Relaxed structures from a DFT study of HF adsorbed on 4H-SiC(0001), with one OH on each top Si atom

They can include metastable forms and reference structures, such as a clean host or a free molecule. Learned potentials proposed many of the starting structures, and made any amorphous part.

A slab (C48FH25O12Si48), relaxed in r2SCAN+rVV10 with the first 36 atoms held:
134
Lattice="10.6518 0 0 -5.3259 9.2248 0 0 0 28" pbc="T T F"
H 0 0 5
H 5.326 0 5
H 2.663 1.538 5
H 7.989 1.538 5
H 0 3.075 5
H 5.326 3.075 5
H -2.663 4.613 5
H 2.663 4.613 5
H 0 6.15 5
H 5.326 6.15 5
H -2.663 7.688 5
H 2.663 7.688 5
C 0 0 6.098
C 5.326 0 6.098
C 2.663 1.537 6.098
C 7.989 1.537 6.098
C 0 3.075 6.098
C 5.326 3.075 6.098
C -2.663 4.612 6.098
C 2.663 4.612 6.098
C 0 6.15 6.098
C 5.326 6.15 6.098
C -2.663 7.687 6.098
C 2.663 7.687 6.098
Si 3.551 0 6.729
Si 8.877 0 6.729
Si 0.888 1.537 6.729
Si 6.213 1.537 6.729
Si -1.775 3.075 6.729
Si 3.551 3.075 6.729
Si 0.888 4.612 6.729
Si 6.213 4.612 6.729
Si -1.775 6.15 6.729
Si 3.551 6.15 6.729
Si -4.438 7.687 6.729
Si 0.888 7.687 6.729
C 3.551 0.002 8.617
C 8.877 0.001 8.616
C 0.887 1.538 8.618
C 6.214 1.535 8.616
C -1.775 3.076 8.618
C 3.551 3.075 8.615
C 0.887 4.611 8.617
C 6.215 4.611 8.617
C -1.775 6.151 8.618
C 3.551 6.151 8.616
C -4.437 7.687 8.617
C 0.887 7.685 8.618
Si 0.001 -0.001 9.246
Si 2.662 1.539 9.246
Si 7.99 1.538 9.245
Si 5.326 3.072 9.243
Si -2.661 4.614 9.248
Si 2.663 4.613 9.244
Si -0.001 6.147 9.249
Si 5.326 6.149 9.243
Si -2.662 7.689 9.247
Si 2.663 7.689 9.244
Si 0 9.222 9.247
Si -0.001 3.076 9.251
C 2.662 1.542 11.129
C 7.99 1.54 11.128
C -0.002 3.075 11.139
C 5.326 3.068 11.123
C -2.661 4.617 11.134
C 2.664 4.615 11.124
C -0.001 6.143 11.135
C 5.326 6.146 11.125
C -2.661 7.692 11.131
C 2.664 7.692 11.125
C -5.325 9.222 11.129
C 0 9.219 11.13
Si 1.776 0.006 11.765
Si 7.101 0.005 11.764
Si 4.437 1.53 11.761
Si 9.765 1.531 11.767
Si 1.776 3.082 11.766
Si 7.1 3.077 11.758
Si -0.889 4.61 11.784
Si 4.439 4.605 11.755
Si -3.551 6.158 11.76
Si 1.779 6.155 11.76
Si -0.885 7.679 11.771
Si 4.438 7.682 11.759
C 4.441 1.519 13.649
C 7.103 3.084 13.644
C 4.446 4.593 13.643
C 1.788 6.165 13.64
C 4.445 7.673 13.649
C 1.782 0.015 13.658
C 7.106 0.015 13.656
C 9.771 1.521 13.659
C 1.78 3.094 13.657
C -0.889 4.603 13.701
C -3.548 6.168 13.65
C -0.879 7.668 13.665
Si 5.332 6.131 14.248
Si 2.675 1.557 14.265
Si 8.001 1.554 14.264
Si 0.014 3.051 14.279
Si 5.333 3.051 14.256
Si 2.68 4.634 14.258
Si 7.976 4.625 14.254
Si 0.031 6.141 14.293
Si -2.648 7.705 14.267
Si 2.677 7.704 14.259
Si -5.312 9.204 14.266
Si 0.011 9.208 14.269
O 2.786 1.633 15.912
O 8.112 1.645 15.91
O 0.133 2.971 15.924
O 5.425 2.982 15.904
O 2.802 4.716 15.903
O 7.872 4.677 15.922
O 5.438 6.038 15.902
O 0.288 6.13 15.91
O -2.538 7.761 15.913
O 2.811 7.781 15.904
O -5.213 9.123 15.913
O 0.114 9.156 15.916
H 7.016 5.07 16.198
H 1.995 2.006 16.331
H 7.304 1.973 16.334
H 4.626 2.611 16.311
H 2.017 5.124 16.306
H 4.634 5.673 16.307
H -3.334 8.102 16.348
H 1.994 8.064 16.343
H -0.684 8.805 16.34
H 4.635 8.765 16.323
H -0.63 2.563 16.358
H -0.349 5.843 16.594
H -1.88 4.865 17.093
F -1.248 5.102 17.792

A slab (C48FH25O12Si48), relaxed in r2SCAN+rVV10 with the first 36 atoms held:
134
Lattice="10.6518 0 0 -5.3259 9.2248 0 0 0 28" pbc="T T F"
H 0 0 5
H 5.326 0 5
H 2.663 1.538 5
H 7.989 1.538 5
H 0 3.075 5
H 5.326 3.075 5
H -2.663 4.613 5
H 2.663 4.613 5
H 0 6.15 5
H 5.326 6.15 5
H -2.663 7.688 5
H 2.663 7.688 5
C 0 0 6.098
C 5.326 0 6.098
C 2.663 1.537 6.098
C 7.989 1.537 6.098
C 0 3.075 6.098
C 5.326 3.075 6.098
C -2.663 4.612 6.098
C 2.663 4.612 6.098
C 0 6.15 6.098
C 5.326 6.15 6.098
C -2.663 7.687 6.098
C 2.663 7.687 6.098
Si 3.551 0 6.729
Si 8.877 0 6.729
Si 0.888 1.537 6.729
Si 6.213 1.537 6.729
Si -1.775 3.075 6.729
Si 3.551 3.075 6.729
Si 0.888 4.612 6.729
Si 6.213 4.612 6.729
Si -1.775 6.15 6.729
Si 3.551 6.15 6.729
Si -4.438 7.687 6.729
Si 0.888 7.687 6.729
C 3.55 0.003 8.618
C 8.877 -0.001 8.617
C 0.888 1.536 8.617
C 6.214 1.536 8.616
C -1.774 3.075 8.617
C 3.55 3.076 8.618
C 0.888 4.611 8.618
C 6.214 4.611 8.616
C 3.55 6.15 8.618
C -1.774 6.151 8.617
C -4.438 7.686 8.615
C 0.888 7.686 8.617
Si 5.326 -0.001 9.246
Si 2.663 1.541 9.249
Si 7.989 1.538 9.244
Si 0.002 3.073 9.247
Si 5.326 3.073 9.245
Si -2.662 4.614 9.243
Si 2.662 4.613 9.25
Si 0.001 6.149 9.247
Si 5.326 6.148 9.244
Si -2.662 7.689 9.245
Si 2.662 7.687 9.248
Si -5.325 9.222 9.244
C 2.662 1.544 11.136
C 7.989 1.539 11.126
C 0.002 3.071 11.133
C 5.327 3.07 11.126
C -2.662 4.616 11.124
C 2.663 4.614 11.136
C 0.002 6.146 11.131
C 5.326 6.146 11.124
C -2.662 7.692 11.126
C 2.662 7.689 11.132
C 0 9.222 11.13
C 5.327 9.219 11.127
Si 1.776 0.005 11.763
Si 7.101 0.004 11.764
Si 4.439 1.533 11.767
Si 9.764 1.529 11.757
Si 1.775 3.082 11.778
Si 7.102 3.08 11.758
Si -0.889 4.608 11.761
Si 4.441 4.607 11.762
Si -3.55 6.156 11.758
Si 1.777 6.153 11.774
Si -0.887 7.682 11.763
Si 4.439 7.68 11.762
C 9.769 1.516 13.647
C 7.109 3.088 13.646
C 4.45 4.597 13.645
C -3.543 6.164 13.645
C 1.781 0.012 13.654
C 7.106 0.013 13.657
C 4.443 1.524 13.659
C 1.776 3.09 13.689
C -0.885 4.599 13.651
C 1.784 6.16 13.671
C -0.882 7.673 13.652
C 4.445 7.67 13.653
Si -0.006 3.057 14.247
Si 2.677 1.544 14.274
Si 7.998 1.552 14.252
Si 5.343 3.059 14.262
Si -2.655 4.63 14.26
Si 2.692 4.631 14.29
Si 0.01 6.133 14.27
Si 5.343 6.13 14.258
Si -2.649 7.699 14.26
Si 2.678 7.703 14.273
Si -5.312 9.201 14.258
Si 0.012 9.206 14.269
O 2.814 1.57 15.921
O 8.126 1.643 15.904
O -0.046 2.942 15.918
O 5.485 2.984 15.906
O -2.565 4.697 15.907
O 2.938 4.676 15.91
O 0.097 6.068 15.908
O 5.458 6.063 15.905
O -2.545 7.75 15.908
O 2.813 7.787 15.915
O -5.204 9.142 15.909
O 0.128 9.132 15.913
H -0.879 2.518 16.217
H 7.328 2.002 16.326
H 7.277 5.045 16.313
H 4.656 5.693 16.313
H -0.727 5.81 16.346
H -3.367 8.032 16.336
H -0.679 8.81 16.342
H 4.65 8.781 16.328
H 1.991 1.659 16.417
H 4.673 2.707 16.355
H 1.993 8.048 16.361
H 2.219 4.683 16.569
H 0.611 3.654 17.091
F 1.143 4.041 17.801
